Relaxed crystal structures

V4Al (I4/mmm), relaxed in r2SCAN:
{"group": "I4/mmm", "cell": {"a": 3.05, "c": 15.137}, "sites": [["Al", "2a", 0, 0, 0], ["V", "4e", 0, 0, 0.3921], ["V", "4e", 0, 0, 0.2014]]}

V4Al (I4/mmm), no spin, relaxed in r2SCAN:
{"group": "I4/mmm", "cell": {"a": 3.079, "c": 14.432}, "sites": [["Al", "2a", 0, 0, 0], ["V", "4e", 0, 0, 0.393], ["V", "4e", 0, 0, 0.199]]}

Nb4Al (I4/mmm), relaxed in r2SCAN:
{"group": "I4/mmm", "cell": {"a": 3.39, "c": 15.239}, "sites": [["Al", "2a", 0, 0, 0], ["Nb", "4e", 0, 0, 0.4059], ["Nb", "4e", 0, 0, 0.1969]]}

Ti2MoAl (I4/mmm), relaxed in r2SCAN:
{"group": "I4/mmm", "cell": {"a": 4.422, "c": 12.993}, "sites": [["Ti", "4c", 0, 0.5, 0], ["Ti", "4d", 0, 0.5, 0.25], ["Al", "4e", 0, 0, 0.1291], ["Mo", "4e", 0, 0, 0.3725]]}

Ti2NbAl (I4/mmm), relaxed in r2SCAN:
{"group": "I4/mmm", "cell": {"a": 4.413, "c": 13.762}, "sites": [["Ti", "4c", 0, 0.5, 0], ["Ti", "4d", 0, 0.5, 0.25], ["Al", "4e", 0, 0, 0.1293], ["Nb", "4e", 0, 0, 0.3742]]}

TiNb2Al (I4/mmm), relaxed in r2SCAN:
{"group": "I4/mmm", "cell": {"a": 3.917, "c": 17.936}, "sites": [["Nb", "4c", 0, 0.5, 0], ["Nb", "4d", 0, 0.5, 0.25], ["Al", "4e", 0, 0, 0.126], ["Ti", "4e", 0, 0, 0.3774]]}

Ti7Mo2Al3 (I4/mmm), relaxed in r2SCAN:
{"group": "I4/mmm", "cell": {"a": 4.496, "c": 19.275}, "sites": [["Al", "2a", 0, 0, 0], ["Ti", "2b", 0, 0, 0.5], ["Ti", "8g", 0, 0.5, 0.0878], ["Mo", "4e", 0, 0, 0.1674], ["Al", "4e", 0, 0, 0.3311], ["Ti", "4d", 0, 0.5, 0.25]]}

Ti4NbMoAl2 (I4/mmm), relaxed in r2SCAN:
{"group": "I4/mmm", "cell": {"a": 6.091, "c": 7.008}, "sites": [["Ti", "8f", 0.25, 0.25, 0.25], ["Al", "4c", 0, 0.5, 0], ["Nb", "2a", 0, 0, 0], ["Mo", "2b", 0, 0, 0.5]]}
